Relaxed structures from a DFT study of SiMe3(OH) adsorbed on Si(111), with one H on each top Si atom

They can include metastable forms and reference structures, such as a clean host or a free molecule. Learned potentials proposed many of the starting structures, and made any amorphous part.

A slab (C3H28OSi55), relaxed in r2SCAN+rVV10 with the first 27 atoms held:
87
Lattice="11.531 0 0 -5.7655 9.9862 0 0 0 31" pbc="T T F"
H 1.922 1.11 5
H 5.766 1.11 5
H 9.609 1.11 5
H 0 4.438 5
H 3.844 4.438 5
H 7.687 4.438 5
H -1.922 7.767 5
H 1.922 7.767 5
H 5.766 7.767 5
Si 1.922 1.11 6.496
Si 5.766 1.11 6.496
Si 9.609 1.11 6.496
Si 0 4.438 6.496
Si 3.844 4.438 6.496
Si 7.687 4.438 6.496
Si -1.922 7.767 6.496
Si 1.922 7.767 6.496
Si 5.766 7.767 6.496
Si 0 0 7.28
Si 3.844 0 7.28
Si 7.687 0 7.28
Si -1.922 3.329 7.28
Si 1.922 3.329 7.28
Si 5.766 3.329 7.28
Si -3.844 6.657 7.28
Si 0 6.657 7.28
Si 3.844 6.657 7.28
Si 0 0 9.63
Si 3.843 0 9.63
Si -1.921 3.328 9.629
Si 1.922 3.327 9.63
Si 5.764 3.328 9.63
Si -3.844 6.658 9.629
Si 0 6.657 9.626
Si 3.843 6.658 9.629
Si 1.922 9.985 9.629
Si 0.001 2.218 10.418
Si 3.844 2.218 10.421
Si 7.688 2.219 10.413
Si -1.921 5.548 10.412
Si 1.921 5.548 10.412
Si 5.766 5.548 10.417
Si -3.844 8.876 10.418
Si 0 8.875 10.413
Si 3.844 8.877 10.42
Si 0 2.217 12.771
Si 3.844 2.216 12.774
Si 7.688 2.212 12.764
Si -1.916 5.549 12.763
Si 1.918 5.55 12.761
Si 5.762 5.55 12.769
Si -3.843 8.876 12.77
Si 0.001 8.872 12.763
Si 3.843 8.876 12.773
Si 1.922 1.108 13.537
Si 5.768 1.101 13.528
Si 9.61 1.109 13.538
Si 0.002 4.436 13.531
Si 3.838 4.441 13.523
Si 7.691 4.438 13.51
Si -1.921 7.766 13.531
Si 1.922 7.765 13.532
Si 5.767 7.768 13.536
H 1.92 1.106 15.032
H 5.785 1.086 15.021
H 9.601 1.116 15.033
H 0.002 4.441 15.026
H 3.822 4.459 15.017
H 7.707 4.451 15.009
H -1.917 7.763 15.026
H 1.918 7.76 15.027
H 5.768 7.764 15.031
H 7.348 2.764 16.158
H 4.108 2.475 16.382
H 5.658 5.166 16.522
O 7.229 2.469 17.064
C 4.353 2.303 17.433
H 4.405 1.222 17.587
C 5.852 4.961 17.578
Si 5.962 3.125 17.911
H 6.781 5.468 17.851
H 3.521 2.687 18.029
H 5.04 5.418 18.15
C 6.35 2.783 19.695
H 6.468 1.71 19.866
H 7.28 3.271 19.994
H 5.554 3.139 20.353

A slab (C3H28OSi55), relaxed in r2SCAN+rVV10 with the first 27 atoms held:
87
Lattice="11.531 0 0 -5.7655 9.9862 0 0 0 31" pbc="T T F"
H 1.922 1.11 5
H 5.766 1.11 5
H 9.609 1.11 5
H 0 4.438 5
H 3.844 4.438 5
H 7.687 4.438 5
H -1.922 7.767 5
H 1.922 7.767 5
H 5.766 7.767 5
Si 1.922 1.11 6.496
Si 5.766 1.11 6.496
Si 9.609 1.11 6.496
Si 0 4.438 6.496
Si 3.844 4.438 6.496
Si 7.687 4.438 6.496
Si -1.922 7.767 6.496
Si 1.922 7.767 6.496
Si 5.766 7.767 6.496
Si 0 0 7.28
Si 3.844 0 7.28
Si 7.687 0 7.28
Si -1.922 3.329 7.28
Si 1.922 3.329 7.28
Si 5.766 3.329 7.28
Si -3.844 6.657 7.28
Si 0 6.657 7.28
Si 3.844 6.657 7.28
Si 0.001 0 9.629
Si 3.843 0.001 9.63
Si 7.686 -0.001 9.624
Si -1.921 3.329 9.629
Si 1.923 3.328 9.63
Si 5.766 3.331 9.63
Si 0 6.656 9.629
Si 3.846 6.655 9.63
Si 7.687 6.656 9.632
Si 0.001 2.219 10.417
Si 3.845 2.22 10.419
Si 7.688 2.216 10.409
Si -1.921 5.547 10.418
Si 1.923 5.547 10.415
Si 5.767 5.547 10.428
Si -3.843 8.876 10.419
Si 0.001 8.876 10.412
Si 3.842 8.877 10.405
Si 0.001 2.219 12.769
Si 3.846 2.22 12.772
Si 7.689 2.218 12.755
Si -1.923 5.543 12.77
Si 1.924 5.546 12.767
Si 5.772 5.545 12.785
Si -3.844 8.877 12.772
Si 0.002 8.878 12.762
Si 3.842 8.879 12.752
Si 1.924 1.11 13.534
Si 5.771 1.109 13.527
Si 9.608 1.108 13.523
Si 0.002 4.438 13.531
Si 3.845 4.439 13.536
Si 7.693 4.426 13.537
Si -1.917 7.766 13.523
Si 1.924 7.767 13.521
Si 5.758 7.773 13.523
H 1.923 1.111 15.03
H 5.776 1.107 15.023
H 9.604 1.102 15.019
H 0.004 4.438 15.028
H 3.832 4.437 15.033
H 7.706 4.387 15.025
H -1.896 7.777 15.018
H 1.931 7.771 15.018
H 5.726 7.808 15.015
H -2.256 5.793 16.486
H -3.785 8.49 16.463
O 6.243 5.731 16.802
H 5.349 6.074 16.77
C -2.589 5.626 17.512
C -4.111 8.297 17.488
H -5.076 8.792 17.627
H 8.865 4.548 17.666
Si 7.314 6.466 17.837
H -1.812 6.006 18.18
H -3.397 8.783 18.16
C 6.776 6.203 19.605
H 6.696 5.139 19.837
H 5.801 6.659 19.797
H 7.487 6.646 20.306

A slab (C3H28OSi55), relaxed in r2SCAN+rVV10 with the first 27 atoms held:
87
Lattice="11.531 0 0 -5.7655 9.9862 0 0 0 31" pbc="T T F"
H 1.922 1.11 5
H 5.766 1.11 5
H 9.609 1.11 5
H 0 4.438 5
H 3.844 4.438 5
H 7.687 4.438 5
H -1.922 7.767 5
H 1.922 7.767 5
H 5.766 7.767 5
Si 1.922 1.11 6.496
Si 5.766 1.11 6.496
Si 9.609 1.11 6.496
Si 0 4.438 6.496
Si 3.844 4.438 6.496
Si 7.687 4.438 6.496
Si -1.922 7.767 6.496
Si 1.922 7.767 6.496
Si 5.766 7.767 6.496
Si 0 0 7.28
Si 3.844 0 7.28
Si 7.687 0 7.28
Si -1.922 3.329 7.28
Si 1.922 3.329 7.28
Si 5.766 3.329 7.28
Si -3.844 6.657 7.28
Si 0 6.657 7.28
Si 3.844 6.657 7.28
Si -0.001 0.003 9.629
Si 3.845 0.002 9.63
Si 7.688 0 9.629
Si -1.92 3.328 9.629
Si 1.921 3.328 9.633
Si 5.765 3.326 9.63
Si -3.842 6.657 9.621
Si 0.002 6.657 9.63
Si 3.841 6.658 9.63
Si 0.001 2.22 10.427
Si 3.843 2.22 10.425
Si 7.689 2.219 10.416
Si -1.922 5.548 10.408
Si 1.922 5.546 10.426
Si 5.768 5.549 10.403
Si -3.843 8.874 10.402
Si 0.001 8.876 10.418
Si 3.844 8.877 10.416
Si 5.776 5.553 12.749
Si -3.841 8.875 12.746
Si 0.001 2.224 12.784
Si 3.843 2.214 12.783
Si 7.69 2.219 12.768
Si -1.92 5.549 12.754
Si 1.914 5.547 12.783
Si 0.001 8.876 12.77
Si 3.844 8.878 12.768
Si 1.919 1.095 13.528
Si 5.771 1.108 13.535
Si 9.611 1.109 13.536
Si -0.012 4.443 13.547
Si 3.857 4.446 13.509
Si 7.691 4.441 13.521
Si -1.925 7.766 13.521
Si 1.924 7.769 13.535
Si 5.771 7.769 13.519
H 1.92 1.029 15.015
H 5.778 1.105 15.031
H 9.603 1.104 15.032
H 7.686 4.449 15.017
H -0.055 4.473 15.036
H 3.935 4.489 15.008
H -1.935 7.767 15.018
H 1.925 7.774 15.031
H 5.78 7.764 15.016
H 2.641 3.867 16.19
O 1.876 3.354 16.463
H 3.511 0.677 16.874
H 0.415 0.73 16.997
H 4.451 1.964 17.63
C 3.549 1.355 17.73
H -0.417 2.036 17.841
Si 2.019 2.421 17.828
C 0.468 1.396 17.861
H 3.666 0.747 18.631
H 0.416 0.78 18.762
C 2.123 3.514 19.338
H 3.009 4.152 19.307
H 1.248 4.164 19.412
H 2.178 2.922 20.256

A slab (C3H28OSi55), relaxed in r2SCAN+rVV10 with the first 27 atoms held:
87
Lattice="11.531 0 0 -5.7655 9.9862 0 0 0 31" pbc="T T F"
H 1.922 1.11 5
H 5.766 1.11 5
H 9.609 1.11 5
H 0 4.438 5
H 3.844 4.438 5
H 7.687 4.438 5
H -1.922 7.767 5
H 1.922 7.767 5
H 5.766 7.767 5
Si 1.922 1.11 6.496
Si 5.766 1.11 6.496
Si 9.609 1.11 6.496
Si 0 4.438 6.496
Si 3.844 4.438 6.496
Si 7.687 4.438 6.496
Si -1.922 7.767 6.496
Si 1.922 7.767 6.496
Si 5.766 7.767 6.496
Si 0 0 7.28
Si 3.844 0 7.28
Si 7.687 0 7.28
Si -1.922 3.329 7.28
Si 1.922 3.329 7.28
Si 5.766 3.329 7.28
Si -3.844 6.657 7.28
Si 0 6.657 7.28
Si 3.844 6.657 7.28
Si 0.001 0 9.629
Si 3.845 0.003 9.631
Si 7.688 0.001 9.629
Si -1.922 3.328 9.629
Si 1.926 3.326 9.631
Si 5.765 3.326 9.632
Si -3.842 6.657 9.628
Si -0.002 6.656 9.625
Si 3.845 6.658 9.628
Si 0.002 2.22 10.415
Si 3.846 2.219 10.434
Si 7.689 2.219 10.419
Si -1.921 5.546 10.417
Si 1.92 5.548 10.407
Si 5.768 5.547 10.412
Si -3.842 8.876 10.414
Si 0.001 8.873 10.408
Si 3.845 8.877 10.416
Si 0.001 2.219 12.766
Si 3.853 2.218 12.795
Si 7.688 2.216 12.771
Si -1.922 5.546 12.769
Si 1.92 5.55 12.754
Si 5.769 5.549 12.761
Si -3.84 8.876 12.766
Si 0.002 8.875 12.754
Si 3.844 8.877 12.768
Si 1.921 1.107 13.53
Si 5.778 1.096 13.539
Si 9.612 1.11 13.532
Si 0.004 4.439 13.527
Si 7.687 4.436 13.531
Si 3.842 4.451 13.521
Si -1.916 7.767 13.526
Si 1.921 7.765 13.522
Si 5.768 7.766 13.525
H 1.896 1.09 15.026
H 5.811 1.05 15.026
H 9.616 1.109 15.027
H 0.012 4.441 15.024
H 7.69 4.447 15.027
H 3.824 4.51 15.012
H -1.913 7.773 15.023
H 1.915 7.76 15.019
H 5.77 7.761 15.022
H 2.286 3.103 16.526
H 3.853 0.457 16.571
H 5.604 4.006 16.624
O 5.45 3.062 16.694
C 2.675 3.345 17.517
C 4.234 0.702 17.564
H 2.73 4.434 17.595
H 5.216 0.236 17.669
Si 4.336 2.543 17.811
H 3.566 0.246 18.298
H 1.943 3.001 18.253
C 4.926 2.952 19.534
H 5.9 2.5 19.731
H 5.026 4.031 19.675
H 4.227 2.587 20.291
